Relaxed structures: Pm-3n Nb3Pt(100) on I4/mmm MoSi2(001)

2 cells of Nb3Pt(100) on 5 of MoSi2(001), with [01-1] along [120]; the film is strained by −2.0% and −2.0% in the plane and +1.8% along its normal. The learned potential PET-MAD placed the film on the substrate, for up to three pairs of terminations. DFT then relaxed up to 6 Å on each side of the interface, with the rest of the substrate held and the rest of the film rigid, and the same atoms of each slab alone.

The interface (15 Mo, 30 Nb, 10 Pt and 30 Si atoms), relaxed in r2SCAN+rVV10:
85
Lattice="3.1979 6.3958 0 -6.3958 3.1979 0 0 0 38.4" pbc="T T F"
Si -1.597 1.596 7.668
Si -4.794 4.794 7.668
Si -1.597 4.794 7.668
Si 1.601 4.794 7.668
Si -1.596 7.992 7.668
Mo -3.198 3.196 8.908
Mo 0 3.196 8.908
Mo -3.198 6.394 8.908
Mo 0 6.394 8.908
Mo 3.198 6.394 8.908
Si -1.599 1.598 10.164
Si -4.796 4.795 10.164
Si -1.599 4.795 10.164
Si 1.599 4.795 10.164
Si -1.598 7.993 10.164
Si 0 0 11.468
Si -3.198 3.198 11.468
Si 0 3.198 11.468
Si -3.198 6.396 11.468
Si 0 6.396 11.468
Mo -1.599 1.599 12.739
Mo -4.797 4.797 12.739
Mo -1.599 4.797 12.739
Mo 1.599 4.797 12.739
Mo -1.599 7.995 12.739
Si -3.178 3.203 14.033
Si -0.023 3.203 14.031
Si -3.192 6.405 14.018
Si 3.196 6.393 14.027
Si 0.003 6.388 14.057
Si -4.791 4.828 15.332
Si -1.627 1.554 15.439
Si -1.579 4.823 15.423
Si 1.553 4.805 15.414
Si -1.544 7.992 15.364
Mo -0.02 3.106 16.615
Mo -6.326 3.162 16.628
Mo -3.257 3.263 16.615
Mo -3.198 6.462 16.581
Mo -0.013 6.386 16.71
Si -4.653 4.915 17.935
Si -1.517 8.076 18.02
Si -1.821 2.84 18.478
Si -3.976 7.939 18.451
Si 0.006 4.544 18.556
Nb -2.204 5.699 19.026
Nb -0.361 0.859 19.123
Nb 0.104 7.678 20.262
Nb -3.909 3.754 20.362
Nb -4.719 6.125 20.443
Pt -2.645 8.132 20.593
Pt -1.09 3.386 20.72
Nb 0.967 5.414 20.7
Nb -0.268 0.986 21.841
Nb -1.915 5.792 21.831
Nb -2.295 2.985 23.106
Pt -4.284 4.996 23.078
Nb -3.875 7.796 23.117
Nb -1.483 8.585 23.09
Nb 0.103 3.793 23.18
Pt 0.476 6.647 23.178
Nb -1.908 5.772 24.444
Nb -0.287 1 24.451
Pt -1.098 3.399 25.736
Nb -3.902 3.801 25.734
Nb 0.895 5.4 25.734
Nb -4.694 6.194 25.733
Nb 0.103 7.793 25.733
Pt -2.697 8.196 25.736
Nb -0.302 0.999 27.078
Nb -1.901 5.796 27.078
Nb -2.299 2.997 28.301
Nb 0.103 3.797 28.307
Pt -4.298 4.998 28.295
Pt 0.499 6.596 28.295
Nb -3.897 7.794 28.301
Nb -1.496 8.594 28.307
Nb -0.299 0.998 29.775
Nb -1.898 5.795 29.775
Pt -1.116 3.388 30.775
Nb -3.922 3.832 30.825
Nb 0.875 5.431 30.825
Nb -4.702 6.162 30.828
Nb 0.095 7.761 30.828
Pt -2.715 8.185 30.775

The strained slab of Pm-3n Nb3Pt(100) alone (30 Nb and 10 Pt atoms), relaxed in r2SCAN+rVV10:
40
Lattice="3.1979 6.3958 0 -6.3958 3.1979 0 0 0 25.6" pbc="T T F"
Nb -0.272 0.991 7.022
Nb -1.871 5.788 7.022
Pt -1.071 3.393 8.087
Pt -2.67 8.19 8.087
Nb -3.889 3.846 8.269
Nb 0.908 5.445 8.268
Nb -4.658 6.156 8.27
Nb 0.139 7.755 8.269
Nb -0.271 0.998 9.499
Nb -1.871 5.795 9.499
Nb -2.273 3.002 10.769
Nb 0.124 3.801 10.781
Nb -3.873 7.799 10.769
Nb -1.475 8.598 10.781
Pt -4.271 5.002 10.852
Pt 0.526 6.601 10.851
Nb -0.277 1.001 12.139
Nb -1.876 5.798 12.139
Pt -1.075 3.401 13.421
Nb -3.878 3.803 13.419
Nb 0.919 5.402 13.419
Nb -4.671 6.195 13.417
Nb 0.126 7.794 13.417
Pt -2.674 8.197 13.421
Nb -0.279 1 14.763
Nb -1.878 5.797 14.763
Nb -2.275 2.998 15.986
Nb 0.126 3.798 15.992
Pt -4.274 4.999 15.98
Pt 0.523 6.598 15.98
Nb -3.874 7.795 15.986
Nb -1.473 8.595 15.992
Nb -0.276 1 17.46
Nb -1.874 5.796 17.46
Pt -1.093 3.389 18.46
Nb -3.899 3.833 18.51
Nb 0.898 5.432 18.51
Nb -4.679 6.163 18.513
Nb 0.118 7.762 18.513
Pt -2.692 8.186 18.46

The interface (15 Mo, 30 Nb, 10 Pt and 30 Si atoms), relaxed in r2SCAN+rVV10:
85
Lattice="3.1979 6.3958 0 -6.3958 3.1979 0 0 0 38.4" pbc="T T F"
Si -1.597 1.596 7.427
Si -4.794 4.794 7.427
Si -1.597 4.794 7.427
Si 1.601 4.794 7.427
Si -1.596 7.992 7.427
Mo -3.198 3.196 8.667
Mo 0 3.196 8.667
Mo -3.198 6.394 8.667
Mo 0 6.394 8.667
Mo 3.198 6.394 8.667
Si -1.599 1.598 9.923
Si -4.796 4.795 9.923
Si -1.599 4.795 9.923
Si 1.599 4.795 9.923
Si -1.598 7.993 9.923
Si 0 0 11.226
Si -3.198 3.198 11.226
Si 0 3.198 11.226
Si -3.198 6.396 11.226
Si 0 6.396 11.226
Mo -1.599 1.599 12.498
Mo -4.797 4.797 12.498
Mo -1.599 4.797 12.498
Mo 1.599 4.797 12.498
Mo -1.599 7.995 12.498
Si 0 0.004 13.798
Si -3.19 3.186 13.806
Si 0.004 3.186 13.778
Si -3.202 6.405 13.775
Si -0.008 6.409 13.798
Si -4.8 4.753 15.102
Si -1.6 4.788 15.065
Si 1.601 4.854 15.082
Si -1.6 1.586 15.181
Si -1.583 8.002 15.152
Mo -0.006 3.221 16.336
Mo -3.213 6.398 16.315
Mo 0.003 6.404 16.426
Mo -3.193 3.17 16.469
Mo -3.186 9.584 16.479
Si 1.623 4.639 17.522
Si -1.653 4.888 17.456
Si -4.808 4.926 17.569
Si -1.735 7.831 17.766
Si -1.17 1.747 17.96
Pt 0.132 7.678 19.311
Nb -4.961 3.356 19.489
Nb -0.12 4.842 19.453
Nb 2.267 5.921 19.547
Pt -4.361 6.205 19.549
Nb -2.524 3.993 19.632
Nb -0.506 2.159 20.727
Nb -2.114 6.942 20.677
Nb -3.294 2.551 22.026
Nb 0.69 6.548 21.99
Nb 1.469 4.152 22.073
Pt -1.302 4.59 22.088
Nb -4.136 4.946 22.093
Pt -2.894 9.308 22.096
Nb -0.519 2.154 23.375
Nb -2.114 6.938 23.351
Nb -4.909 3.348 24.672
Nb -2.504 4.151 24.673
Nb -0.112 4.947 24.672
Nb 2.293 5.75 24.673
Pt -4.51 6.149 24.67
Pt 0.287 7.748 24.67
Nb -0.516 2.15 25.948
Nb -2.115 6.946 25.948
Pt -1.316 4.547 27.236
Pt -2.915 9.344 27.236
Nb -3.316 2.544 27.305
Nb 1.481 4.143 27.305
Nb -4.12 4.951 27.305
Nb 0.677 6.55 27.305
Nb -0.522 2.147 28.561
Nb -2.121 6.944 28.561
Nb -4.937 3.343 29.802
Nb -2.491 4.157 29.798
Nb -0.14 4.942 29.802
Nb 2.305 5.756 29.798
Pt -4.522 6.146 29.901
Pt 0.274 7.745 29.901
Nb -0.53 2.145 31.009
Nb -2.129 6.942 31.009

The strained slab of Pm-3n Nb3Pt(100) alone (30 Nb and 10 Pt atoms), relaxed in r2SCAN+rVV10:
40
Lattice="3.1979 6.3958 0 -6.3958 3.1979 0 0 0 25.6" pbc="T T F"
Nb -4.878 3.313 7.049
Nb -2.435 4.128 7.049
Nb -0.081 4.912 7.049
Nb 2.362 5.727 7.049
Pt -4.456 6.119 7.169
Pt 0.341 7.718 7.169
Nb -0.459 2.121 8.112
Nb -2.058 6.918 8.112
Pt -1.259 4.519 9.545
Pt -2.858 9.316 9.545
Nb -3.261 2.532 9.624
Nb 1.536 4.131 9.624
Nb -4.053 4.909 9.625
Nb 0.743 6.508 9.625
Nb -0.46 2.121 10.836
Nb -2.059 6.918 10.836
Nb -4.857 3.319 12.18
Nb -2.453 4.122 12.181
Nb -0.06 4.918 12.18
Nb 2.344 5.721 12.181
Pt -4.458 6.12 12.179
Pt 0.338 7.719 12.179
Nb -0.464 2.12 13.457
Nb -2.063 6.917 13.457
Pt -1.264 4.518 14.744
Pt -2.863 9.315 14.744
Nb -3.264 2.515 14.813
Nb 1.533 4.114 14.813
Nb -4.068 4.922 14.813
Nb 0.729 6.521 14.813
Nb -0.47 2.118 16.07
Nb -2.069 6.915 16.07
Nb -4.886 3.314 17.31
Nb -2.44 4.128 17.307
Nb -0.089 4.913 17.31
Nb 2.357 5.727 17.307
Pt -4.471 6.117 17.409
Pt 0.326 7.716 17.409
Nb -0.478 2.116 18.518
Nb -2.077 6.913 18.518
